Relaxed structures from a DFT study of these cases:
- tricarbonyl(1,3-cyclohexadiene)ruthenium adsorbed on β-Si3N4(0001) with 6.0 OH and 6.0 NH per nm²
- the reaction O-H* + Ru(chd)(CO)3 → O-Ru(CO)3(chd·H)* (Ru(chd)(CO)3 = tricarbonyl(1,3-cyclohexadiene)ruthenium) on β-Si3N4(0001) with 6.0 OH and 6.0 NH per nm²
- the reaction Ru(chd)(CO)3 → Ru(chd)(CO)2* + CO (Ru(chd)(CO)3 = tricarbonyl(1,3-cyclohexadiene)ruthenium) on β-Si3N4(0001) with 6.0 OH and 6.0 NH per nm²

They can include metastable forms and reference structures, such as a clean host or a free molecule. Learned potentials proposed many of the starting structures, and made any amorphous part.

A slab (C9H44N60O12RuSi45), relaxed in r2SCAN+rVV10 with the first 60 atoms held:
171
Lattice="13.1581 0 0 -6.5791 11.3953 0 0 0 30" pbc="T T F"
H 10.907 0.976 6
H 6.859 1.361 6
H 1.971 1.461 6
H 4.328 4.775 6
H 0.28 5.159 6
H 8.55 5.26 6
H -2.251 8.573 6
H 6.859 8.958 6
H 1.971 9.058 6
H 4.546 1.866 6.36
H -0.657 2.727 6.36
H 9.268 3.005 6.359
H -2.033 5.664 6.36
H 5.922 6.525 6.36
H 2.69 6.803 6.359
H 4.546 9.463 6.36
H -0.657 10.323 6.36
H -3.89 10.602 6.359
N 8.772 0 7.197
Si 10.487 0.212 7.197
Si 7.731 1.378 7.197
Si 1.52 2.207 7.197
N -0.203 2.392 7.197
N 4.609 2.426 7.197
N 8.752 2.779 7.197
N 2.193 3.798 7.197
Si 3.908 4.011 7.197
Si 1.152 5.177 7.197
Si 8.099 6.006 7.197
N -1.97 6.225 7.197
N 6.376 6.19 7.197
N 2.173 6.577 7.197
N -4.386 7.597 7.197
Si -2.672 7.809 7.197
Si 7.731 8.975 7.197
Si 1.52 9.804 7.197
N -0.203 9.989 7.197
N 4.609 10.023 7.197
N -4.406 10.375 7.197
N 4.386 0 8.649
N 10.985 1.02 8.649
N 1.97 1.372 8.649
N 6.782 1.406 8.649
Si 5.059 1.591 8.649
Si -1.152 2.42 8.649
Si 9.251 3.586 8.649
N -2.193 3.798 8.649
N 4.406 4.818 8.649
N 0.203 5.205 8.649
N 8.549 5.171 8.649
Si -1.52 5.39 8.649
Si 5.427 6.218 8.649
Si 2.672 7.384 8.649
N 4.386 7.597 8.649
N -2.173 8.617 8.649
N 1.97 8.969 8.649
N 6.782 9.003 8.649
Si 5.059 9.188 8.649
Si -1.152 10.017 8.649
Si -3.908 11.183 8.649
N 8.772 0 10.115
Si 10.491 0.2 10.098
Si 7.739 1.39 10.098
Si 1.504 2.209 10.098
N -0.221 2.396 10.099
N 4.614 2.409 10.099
N 8.764 2.791 10.1
N 2.193 3.799 10.122
Si 3.913 3.997 10.098
Si 1.161 5.189 10.098
Si 8.083 6.008 10.098
N -1.967 6.206 10.1
N 6.357 6.197 10.1
N 2.186 6.59 10.099
N -4.386 7.597 10.121
Si -2.665 7.795 10.098
Si 7.74 8.988 10.098
Si 1.506 9.806 10.098
N -0.22 9.993 10.101
N 4.614 10.007 10.101
N -4.391 10.388 10.1
N 10.992 0.997 11.549
N 1.947 1.376 11.546
N 6.798 1.425 11.549
N 4.413 4.796 11.547
N 0.218 5.222 11.547
N 1.946 8.974 11.549
Si 5.079 1.589 11.564
Si -1.163 2.404 11.565
Si 9.242 3.603 11.565
N 8.52 5.174 11.55
Si -1.502 5.382 11.563
Si 5.411 6.206 11.563
Si 2.663 7.402 11.565
N -2.162 8.59 11.551
N 6.8 9.026 11.55
Si 5.078 9.187 11.565
Si -1.162 10 11.565
Si -3.91 11.202 11.562
N 10.962 3.796 11.664
N 4.385 7.6 11.665
N -2.19 11.394 11.665
Si 10.469 0.226 13.016
Si 7.728 1.357 13.015
Si 1.539 2.215 13.014
N -0.161 2.413 12.959
N 4.57 2.452 12.96
N 8.749 2.738 12.975
Si 3.892 4.023 13.016
Si 1.149 5.156 13.015
Si 8.114 6.016 13.016
N -2.015 6.239 12.969
N 6.411 6.222 12.969
N 2.169 6.53 12.959
Si -2.688 7.817 13.016
Si 7.732 8.957 13.016
Si 1.54 9.813 13.016
N -0.166 10.006 12.975
N 4.576 10.047 12.975
N -4.397 10.329 12.969
N 8.772 0.001 13.122
N -4.386 7.597 13.147
N 2.193 3.798 13.161
H 9.52 2.64 13.635
H -2.481 5.618 13.629
H 6.106 6.937 13.629
H 4.105 9.428 13.636
H -3.625 10.236 13.629
H -0.467 10.723 13.635
H 4.157 1.835 13.658
H -0.49 3.075 13.659
H 2.908 6.484 13.659
H 1.87 0.423 14.221
H 8.451 4.233 14.234
H 5.278 5.206 14.222
H -0.567 5.765 14.224
H -1.313 9.001 14.235
H 6.02 9.556 14.236
O 10.88 1.091 14.337
O 6.772 1.282 14.336
O 2.058 1.372 14.312
O 4.362 4.892 14.315
O 0.161 5.127 14.314
O 8.633 5.184 14.321
O -2.228 8.683 14.321
O 6.752 8.923 14.321
O 2.085 9.027 14.337
H 11.806 1.362 14.389
H 6.069 1.944 14.378
H 1.859 8.089 14.391
O 4.386 2.293 16.143
O -0.165 2.572 16.147
O 2.36 6.501 16.138
C 2.297 5.47 16.64
C 3.538 2.858 16.673
C 0.746 3.03 16.675
Ru 2.198 3.841 17.617
H 4.624 4.425 19.079
H -0.139 4.697 19.089
C 3.554 4.507 19.248
H 3.515 6.644 19.215
H 1.212 6.776 19.229
C 0.934 4.656 19.253
C 2.88 3.301 19.632
C 1.468 3.381 19.635
H 3.392 2.361 19.797
H 0.854 2.505 19.803
C 3.086 5.833 19.807
C 1.552 5.92 19.814
H 3.482 5.953 20.823
H 1.181 6.077 20.834

A slab (C9H44N60O12RuSi45), relaxed in r2SCAN+rVV10 with the first 60 atoms held:
171
Lattice="13.1581 0 0 -6.5791 11.3953 0 0 0 30" pbc="T T F"
H 10.907 0.976 6
H 6.859 1.361 6
H 1.971 1.461 6
H 4.328 4.775 6
H 0.28 5.159 6
H 8.55 5.26 6
H -2.251 8.573 6
H 6.859 8.958 6
H 1.971 9.058 6
H 4.546 1.866 6.36
H -0.657 2.727 6.36
H 9.268 3.005 6.359
H -2.033 5.664 6.36
H 5.922 6.525 6.36
H 2.69 6.803 6.359
H 4.546 9.463 6.36
H -0.657 10.323 6.36
H -3.89 10.602 6.359
N 8.772 0 7.197
Si 10.487 0.212 7.197
Si 7.731 1.378 7.197
Si 1.52 2.207 7.197
N -0.203 2.392 7.197
N 4.609 2.426 7.197
N 8.752 2.779 7.197
N 2.193 3.798 7.197
Si 3.908 4.011 7.197
Si 1.152 5.177 7.197
Si 8.099 6.006 7.197
N -1.97 6.225 7.197
N 6.376 6.19 7.197
N 2.173 6.577 7.197
N -4.386 7.597 7.197
Si -2.672 7.809 7.197
Si 7.731 8.975 7.197
Si 1.52 9.804 7.197
N -0.203 9.989 7.197
N 4.609 10.023 7.197
N -4.406 10.375 7.197
N 4.386 0 8.649
N 10.985 1.02 8.649
N 1.97 1.372 8.649
N 6.782 1.406 8.649
Si 5.059 1.591 8.649
Si -1.152 2.42 8.649
Si 9.251 3.586 8.649
N -2.193 3.798 8.649
N 4.406 4.818 8.649
N 0.203 5.205 8.649
N 8.549 5.171 8.649
Si -1.52 5.39 8.649
Si 5.427 6.218 8.649
Si 2.672 7.384 8.649
N 4.386 7.597 8.649
N -2.173 8.617 8.649
N 1.97 8.969 8.649
N 6.782 9.003 8.649
Si 5.059 9.188 8.649
Si -1.152 10.017 8.649
Si -3.908 11.183 8.649
N 8.772 0.002 10.119
Si 10.493 0.198 10.099
Si 7.741 1.392 10.099
Si 1.504 2.209 10.098
N -0.221 2.399 10.1
N 4.613 2.407 10.099
N 8.768 2.792 10.1
N 2.193 3.799 10.124
Si 3.915 3.995 10.098
Si 1.162 5.19 10.098
Si 8.082 6.008 10.098
N -1.965 6.208 10.102
N 6.357 6.194 10.102
N 2.187 6.589 10.1
N 8.769 7.596 10.114
Si -2.669 7.796 10.098
Si 7.738 8.987 10.098
Si 1.505 9.807 10.096
N -0.221 9.99 10.099
N 4.614 10.006 10.1
N -4.395 10.388 10.099
N 6.801 1.432 11.549
N 8.519 5.174 11.55
N 1.952 8.978 11.544
N 6.798 9.028 11.55
N 10.998 0.994 11.55
N 1.943 1.376 11.55
Si 5.081 1.578 11.559
Si -1.166 2.406 11.562
Si 9.243 3.605 11.565
N 4.418 4.79 11.551
N 0.223 5.228 11.551
Si -1.499 5.39 11.567
Si 5.413 6.205 11.566
Si 2.667 7.408 11.562
N -2.172 8.592 11.551
Si 5.078 9.185 11.566
Si -1.162 9.994 11.566
Si -3.911 11.2 11.561
N -2.192 3.803 11.667
N 4.386 7.597 11.659
N -2.192 11.389 11.656
Si 10.473 0.219 13.019
Si 7.728 1.358 13.02
Si 1.537 2.216 13.015
N -0.165 2.423 12.967
N 4.558 2.428 12.961
N 8.76 2.733 12.97
Si 3.897 4.008 13.011
Si 1.159 5.16 13.015
Si 8.109 6.019 13.014
N -2 6.25 12.983
N 6.404 6.219 12.977
N 2.183 6.533 12.969
Si -2.691 7.823 13.019
Si 7.732 8.96 13.015
Si 1.537 9.822 13.008
N -0.157 10 12.95
N 4.568 10.038 12.973
N -4.398 10.335 12.969
N 8.776 0.005 13.143
N 8.768 7.596 13.119
N 2.197 3.798 13.159
H 4.103 1.805 13.627
H 9.533 2.635 13.629
H -0.473 3.139 13.626
H -2.488 5.629 13.63
H 2.95 6.459 13.637
H 6.096 6.929 13.644
H 4.12 9.415 13.646
H -3.632 10.251 13.636
H -0.529 10.579 13.698
H 11.852 1.398 14.239
H 6.026 1.971 14.248
H 8.459 4.238 14.235
H 5.274 5.201 14.23
H -0.571 5.755 14.206
H 1.874 8.053 14.247
H 1.864 0.442 14.257
O 10.935 1.092 14.32
O 6.756 1.336 14.328
O 2.052 1.392 14.328
O 4.375 4.843 14.327
O 0.161 5.12 14.31
O 8.643 5.189 14.315
O -2.31 8.69 14.346
O 6.781 8.912 14.333
O 2.067 9.001 14.312
H 6.031 9.524 14.296
H -1.389 8.719 14.624
O 4.364 7.557 15.542
H 2.743 4.04 16.005
C 3.536 7.164 16.239
O -0.107 8.03 16.248
H 0.346 4.456 16.697
C 0.794 7.482 16.709
C 2.496 4.351 17.011
C 1.155 4.573 17.406
Ru 2.242 6.486 17.455
H 4.511 4.71 17.651
C 3.479 4.719 17.989
C 0.985 5.125 18.713
H -0.015 5.461 18.969
C 2.707 7.578 18.954
C 3.263 4.338 19.438
H 3.521 3.28 19.568
C 1.81 4.594 19.865
O 2.973 8.174 19.894
H 3.955 4.901 20.066
H 1.348 3.67 20.232
H 1.77 5.304 20.693

A slab (C9H44N60O12RuSi45), relaxed in r2SCAN+rVV10 with the first 60 atoms held:
171
Lattice="13.1581 0 0 -6.5791 11.3953 0 0 0 30" pbc="T T F"
H 10.907 0.976 6
H 6.859 1.361 6
H 1.971 1.461 6
H 4.328 4.775 6
H 0.28 5.159 6
H 8.55 5.26 6
H -2.251 8.573 6
H 6.859 8.958 6
H 1.971 9.058 6
H 4.546 1.866 6.36
H -0.657 2.727 6.36
H 9.268 3.005 6.359
H -2.033 5.664 6.36
H 5.922 6.525 6.36
H 2.69 6.803 6.359
H 4.546 9.463 6.36
H -0.657 10.323 6.36
H -3.89 10.602 6.359
N 8.772 0 7.197
Si 10.487 0.212 7.197
Si 7.731 1.378 7.197
Si 1.52 2.207 7.197
N -0.203 2.392 7.197
N 4.609 2.426 7.197
N 8.752 2.779 7.197
N 2.193 3.798 7.197
Si 3.908 4.011 7.197
Si 1.152 5.177 7.197
Si 8.099 6.006 7.197
N -1.97 6.225 7.197
N 6.376 6.19 7.197
N 2.173 6.577 7.197
N -4.386 7.597 7.197
Si -2.672 7.809 7.197
Si 7.731 8.975 7.197
Si 1.52 9.804 7.197
N -0.203 9.989 7.197
N 4.609 10.023 7.197
N -4.406 10.375 7.197
N 4.386 0 8.649
N 10.985 1.02 8.649
N 1.97 1.372 8.649
N 6.782 1.406 8.649
Si 5.059 1.591 8.649
Si -1.152 2.42 8.649
Si 9.251 3.586 8.649
N -2.193 3.798 8.649
N 4.406 4.818 8.649
N 0.203 5.205 8.649
N 8.549 5.171 8.649
Si -1.52 5.39 8.649
Si 5.427 6.218 8.649
Si 2.672 7.384 8.649
N 4.386 7.597 8.649
N -2.173 8.617 8.649
N 1.97 8.969 8.649
N 6.782 9.003 8.649
Si 5.059 9.188 8.649
Si -1.152 10.017 8.649
Si -3.908 11.183 8.649
N 8.773 -0.001 10.118
Si 10.493 0.197 10.099
Si 7.74 1.39 10.097
Si 1.502 2.209 10.097
N -0.222 2.399 10.1
N 4.613 2.408 10.101
N 8.761 2.793 10.099
N 2.193 3.798 10.123
Si 3.914 3.996 10.098
Si 1.16 5.189 10.098
Si 8.086 6.01 10.098
N -1.965 6.209 10.099
N 6.358 6.194 10.103
N 2.188 6.588 10.1
N -4.386 7.6 10.113
Si -2.665 7.797 10.098
Si 7.74 8.989 10.097
Si 1.504 9.806 10.099
N -0.221 9.993 10.1
N 4.613 10.003 10.1
N -4.393 10.39 10.101
N 10.997 0.992 11.549
N 6.798 1.416 11.544
N 0.219 5.225 11.55
N 8.528 5.183 11.549
N -2.161 8.592 11.549
N 1.943 8.971 11.549
N 6.8 9.027 11.549
N 1.94 1.376 11.55
Si 5.081 1.585 11.564
Si -1.174 2.408 11.559
Si 9.235 3.606 11.567
N 4.415 4.79 11.551
Si -1.504 5.384 11.561
Si 5.418 6.199 11.568
Si 2.667 7.403 11.563
Si 5.079 9.185 11.565
Si -1.162 10.002 11.566
Si -3.912 11.201 11.566
N 4.386 0 11.662
N 10.959 3.8 11.658
N 4.389 7.594 11.669
N 8.735 2.731 12.949
Si 10.469 0.226 13.02
Si 7.736 1.353 13.009
Si 1.523 2.217 13.01
N -0.176 2.431 12.962
N 4.567 2.443 12.972
Si 3.886 4.016 13.015
Si 1.149 5.158 13.015
Si 8.122 6.017 13.017
N -2.008 6.24 12.969
N 6.414 6.201 12.983
N 2.178 6.53 12.967
Si -2.686 7.817 13.013
Si 7.736 8.959 13.013
Si 1.534 9.811 13.018
N -0.168 10.012 12.973
N 4.569 10.042 12.97
N -4.398 10.337 12.977
N -4.384 7.601 13.117
N 2.196 11.388 13.143
N 2.189 3.795 13.157
H 4.117 1.817 13.64
H -0.486 3.139 13.626
H -2.463 5.618 13.637
H 2.951 6.437 13.625
H 6.117 6.928 13.635
H 4.1 9.422 13.631
H -3.628 10.245 13.642
H -0.482 10.712 13.646
H 9.416 2.774 13.702
H 1.872 0.423 14.217
H 11.85 1.395 14.247
H 6.033 1.944 14.238
H 5.26 5.206 14.23
H 1.865 8.029 14.241
H 6.022 9.548 14.238
O 10.936 1.08 14.329
O 6.757 1.302 14.311
O 2.014 1.381 14.321
O 4.338 4.905 14.31
O 0.178 5.122 14.329
O 8.689 5.25 14.341
H -0.55 5.761 14.259
O -2.253 8.665 14.332
O 6.752 8.912 14.316
H -1.347 9.005 14.298
O 2.06 8.976 14.32
H 8.224 4.462 14.638
O -2.217 11.39 15.634
O 6.779 3.816 16.097
C 4.415 0.913 16.325
H 1.88 2.815 16.253
C 5.913 3.257 16.613
H 3.294 4.893 16.588
C 2.359 3.023 17.201
C 3.144 4.184 17.393
Ru 4.451 2.42 17.494
H 1.938 1.118 18.095
C 2.396 2.084 18.284
C 3.852 4.241 18.636
H 4.588 5.034 18.736
C 5.364 1.629 18.977
C 2.29 2.587 19.708
O 5.865 1.189 19.907
H 1.238 2.798 19.931
C 3.149 3.843 19.916
H 2.528 4.682 20.253
H 2.594 1.794 20.394
H 3.891 3.679 20.699

A slab (C9H44N60O12RuSi45), relaxed in r2SCAN+rVV10 with the first 60 atoms held:
171
Lattice="13.1581 0 0 -6.5791 11.3953 0 0 0 30" pbc="T T F"
H 10.907 0.976 6
H 6.859 1.361 6
H 1.971 1.461 6
H 4.328 4.775 6
H 0.28 5.159 6
H 8.55 5.26 6
H -2.251 8.573 6
H 6.859 8.958 6
H 1.971 9.058 6
H 4.546 1.866 6.36
H -0.657 2.727 6.36
H 9.268 3.005 6.359
H -2.033 5.664 6.36
H 5.922 6.525 6.36
H 2.69 6.803 6.359
H 4.546 9.463 6.36
H -0.657 10.323 6.36
H -3.89 10.602 6.359
N 8.772 0 7.197
Si 10.487 0.212 7.197
Si 7.731 1.378 7.197
Si 1.52 2.207 7.197
N -0.203 2.392 7.197
N 4.609 2.426 7.197
N 8.752 2.779 7.197
N 2.193 3.798 7.197
Si 3.908 4.011 7.197
Si 1.152 5.177 7.197
Si 8.099 6.006 7.197
N -1.97 6.225 7.197
N 6.376 6.19 7.197
N 2.173 6.577 7.197
N -4.386 7.597 7.197
Si -2.672 7.809 7.197
Si 7.731 8.975 7.197
Si 1.52 9.804 7.197
N -0.203 9.989 7.197
N 4.609 10.023 7.197
N -4.406 10.375 7.197
N 4.386 0 8.649
N 10.985 1.02 8.649
N 1.97 1.372 8.649
N 6.782 1.406 8.649
Si 5.059 1.591 8.649
Si -1.152 2.42 8.649
Si 9.251 3.586 8.649
N -2.193 3.798 8.649
N 4.406 4.818 8.649
N 0.203 5.205 8.649
N 8.549 5.171 8.649
Si -1.52 5.39 8.649
Si 5.427 6.218 8.649
Si 2.672 7.384 8.649
N 4.386 7.597 8.649
N -2.173 8.617 8.649
N 1.97 8.969 8.649
N 6.782 9.003 8.649
Si 5.059 9.188 8.649
Si -1.152 10.017 8.649
Si -3.908 11.183 8.649
N 8.772 -0.001 10.118
Si 10.492 0.197 10.099
Si 7.74 1.39 10.097
Si 1.503 2.209 10.097
N -0.222 2.399 10.1
N 4.613 2.408 10.101
N 8.761 2.793 10.1
N 2.193 3.798 10.121
Si 3.913 3.996 10.098
Si 1.16 5.189 10.098
Si 8.085 6.01 10.098
N -1.965 6.208 10.099
N 6.358 6.194 10.103
N 2.188 6.588 10.1
N -4.386 7.599 10.114
Si -2.665 7.797 10.098
Si 7.74 8.988 10.097
Si 1.505 9.806 10.099
N -0.221 9.993 10.1
N 4.613 10.003 10.101
N -4.392 10.389 10.101
N 10.996 0.993 11.548
N 1.94 1.375 11.547
N 6.798 1.417 11.545
N 0.218 5.225 11.549
N 8.528 5.182 11.548
N -2.16 8.592 11.548
N 1.944 8.971 11.549
N 6.8 9.027 11.549
Si 5.08 1.585 11.565
Si -1.173 2.407 11.56
Si 9.236 3.605 11.567
N 4.414 4.791 11.552
Si -1.504 5.384 11.561
Si 5.418 6.199 11.57
Si 2.668 7.402 11.563
Si 5.08 9.185 11.566
Si -1.163 10.002 11.566
Si -3.912 11.201 11.565
N 4.386 0 11.663
N 10.959 3.799 11.659
N 4.39 7.594 11.67
Si 10.47 0.227 13.019
Si 7.734 1.352 13.011
Si 1.525 2.217 13.008
N -0.176 2.424 12.965
N 4.568 2.443 12.974
N 8.736 2.732 12.954
Si 3.885 4.016 13.015
Si 1.149 5.158 13.015
Si 8.123 6.018 13.015
N -2.009 6.239 12.968
N 6.416 6.199 12.981
N 2.178 6.53 12.968
Si -2.685 7.817 13.013
Si 7.735 8.958 13.014
Si 1.536 9.811 13.018
N -0.168 10.012 12.972
N 4.574 10.045 12.971
N -4.399 10.336 12.976
N 2.187 3.796 13.149
N -4.383 7.602 13.121
N 2.196 11.389 13.144
H 4.11 1.818 13.637
H -0.482 3.136 13.627
H -2.469 5.619 13.633
H 2.95 6.435 13.628
H 6.112 6.912 13.644
H 4.105 9.425 13.632
H -3.629 10.244 13.641
H -0.48 10.715 13.643
H 9.435 2.751 13.691
H 1.89 0.422 14.208
H 11.847 1.399 14.246
H 6.028 1.938 14.24
H 1.868 8.028 14.239
H 6.025 9.551 14.24
O 10.932 1.084 14.328
O 6.754 1.297 14.314
O 2.031 1.38 14.31
O 4.324 4.899 14.319
O 0.175 5.123 14.326
H 5.253 5.179 14.274
O 8.693 5.249 14.337
H -0.555 5.76 14.25
O -2.244 8.666 14.33
O 6.754 8.913 14.318
H -1.337 9.003 14.283
O 2.061 8.976 14.32
H 8.261 4.423 14.577
O 4.231 0.005 15.65
O 6.685 3.899 16.016
C 4.403 0.85 16.409
H 1.398 2.268 16.394
H 2.979 4.16 16.366
C 5.95 3.274 16.644
C 2.921 3.506 17.23
C 1.648 2.698 17.362
H 0.834 3.384 17.624
Ru 4.723 2.245 17.667
H 1.7 0.612 17.973
C 1.794 1.602 18.426
C 3.573 3.956 18.422
H 4.054 4.923 18.511
C 6.129 1.369 18.627
C 3.129 1.7 19.13
O 6.945 0.827 19.22
H 0.992 1.675 19.171
C 3.675 2.986 19.449
H 3.347 0.901 19.832
H 4.234 3.183 20.356

A slab (C9H44N60O12RuSi45), relaxed in r2SCAN+rVV10 with the first 60 atoms held:
171
Lattice="13.1581 0 0 -6.5791 11.3953 0 0 0 30" pbc="T T F"
H 10.907 0.976 6
H 6.859 1.361 6
H 1.971 1.461 6
H 4.328 4.775 6
H 0.28 5.159 6
H 8.55 5.26 6
H -2.251 8.573 6
H 6.859 8.958 6
H 1.971 9.058 6
H 4.546 1.866 6.36
H -0.657 2.727 6.36
H 9.268 3.005 6.359
H -2.033 5.664 6.36
H 5.922 6.525 6.36
H 2.69 6.803 6.359
H 4.546 9.463 6.36
H -0.657 10.323 6.36
H -3.89 10.602 6.359
N 8.772 0 7.197
Si 10.487 0.212 7.197
Si 7.731 1.378 7.197
Si 1.52 2.207 7.197
N -0.203 2.392 7.197
N 4.609 2.426 7.197
N 8.752 2.779 7.197
N 2.193 3.798 7.197
Si 3.908 4.011 7.197
Si 1.152 5.177 7.197
Si 8.099 6.006 7.197
N -1.97 6.225 7.197
N 6.376 6.19 7.197
N 2.173 6.577 7.197
N -4.386 7.597 7.197
Si -2.672 7.809 7.197
Si 7.731 8.975 7.197
Si 1.52 9.804 7.197
N -0.203 9.989 7.197
N 4.609 10.023 7.197
N -4.406 10.375 7.197
N 4.386 0 8.649
N 10.985 1.02 8.649
N 1.97 1.372 8.649
N 6.782 1.406 8.649
Si 5.059 1.591 8.649
Si -1.152 2.42 8.649
Si 9.251 3.586 8.649
N -2.193 3.798 8.649
N 4.406 4.818 8.649
N 0.203 5.205 8.649
N 8.549 5.171 8.649
Si -1.52 5.39 8.649
Si 5.427 6.218 8.649
Si 2.672 7.384 8.649
N 4.386 7.597 8.649
N -2.173 8.617 8.649
N 1.97 8.969 8.649
N 6.782 9.003 8.649
Si 5.059 9.188 8.649
Si -1.152 10.017 8.649
Si -3.908 11.183 8.649
N 8.769 -0.001 10.113
Si 10.489 0.199 10.098
Si 7.738 1.39 10.098
Si 1.505 2.21 10.097
N -0.221 2.393 10.099
N 4.614 2.409 10.1
N 8.763 2.791 10.099
N 2.193 3.8 10.118
Si 3.913 3.997 10.099
Si 1.162 5.19 10.099
Si 8.084 6.008 10.098
N -1.967 6.205 10.099
N 6.358 6.198 10.1
N 2.189 6.59 10.1
N -4.386 7.597 10.124
Si -2.664 7.794 10.098
Si 7.741 8.989 10.098
Si 1.503 9.806 10.097
N -0.222 9.993 10.102
N 4.614 10.006 10.102
N -4.392 10.388 10.101
N 1.954 1.381 11.544
N 6.798 1.43 11.549
N 4.418 4.794 11.55
N 0.221 5.23 11.549
N 1.94 8.972 11.549
N 10.985 0.995 11.55
Si 5.078 1.589 11.566
Si -1.162 2.397 11.567
Si 9.247 3.603 11.561
N 8.523 5.174 11.55
Si -1.498 5.376 11.559
Si 5.413 6.205 11.563
Si 2.664 7.403 11.565
N -2.161 8.589 11.551
N 6.802 9.026 11.551
Si 5.08 9.189 11.567
Si -1.166 10.003 11.566
Si -3.913 11.206 11.563
N 4.387 0 11.661
N 10.966 3.792 11.657
N 4.387 7.602 11.668
N -0.155 2.401 12.949
Si 10.466 0.227 13.018
Si 7.732 1.363 13.014
Si 1.539 2.225 13.009
N 4.572 2.445 12.973
N 8.758 2.738 12.969
Si 3.894 4.02 13.018
Si 1.149 5.156 13.02
Si 8.116 6.014 13.015
N -2.02 6.228 12.961
N 6.413 6.219 12.968
N 2.178 6.533 12.97
Si -2.682 7.807 13.01
Si 7.737 8.957 13.015
Si 1.531 9.817 13.013
N -0.175 10.014 12.978
N 4.58 10.05 12.983
N -4.397 10.331 12.97
N 8.767 -0.001 13.117
N 2.198 3.804 13.143
N -4.383 7.596 13.158
H 4.122 1.822 13.646
H 9.524 2.655 13.637
H -2.476 5.605 13.627
H 2.95 6.436 13.63
H 6.107 6.936 13.625
H 4.094 9.429 13.632
H -3.631 10.256 13.639
H -0.481 10.725 13.644
H -0.532 2.969 13.702
H 1.876 0.455 14.242
H 5.272 5.198 14.24
H -0.553 5.768 14.249
H 1.879 8.038 14.237
H -1.304 9.001 14.225
H 6.011 9.552 14.214
O 10.845 1.098 14.343
O 6.779 1.314 14.332
O 2.072 1.404 14.312
H 6.032 1.929 14.296
H 8.442 4.24 14.258
O 4.354 4.893 14.32
O 0.177 5.133 14.329
O 8.631 5.19 14.329
O -2.203 8.645 14.324
O 6.739 8.912 14.31
O 2.065 8.988 14.315
H 11.76 1.096 14.643
O -2.203 11.355 15.608
H -3.603 7.805 16.137
O -0.118 0.295 16.172
C -3.031 10.947 16.295
H 7.089 8.104 16.631
C -5.793 11.173 16.665
C -3.946 8.118 17.114
C 7.835 8.279 17.397
Ru -4.344 10.246 17.483
H -2.008 8.598 17.9
C -3.063 8.558 18.155
C 7.538 8.851 18.673
H 6.505 9.139 18.844
C -3.996 11.386 18.979
C -3.371 8.2 19.593
H -3.064 7.163 19.774
O 2.785 0.618 19.915
C 8.292 8.379 19.898
H 7.853 7.435 20.24
H -2.765 8.819 20.257
H -5.012 9.094 20.709
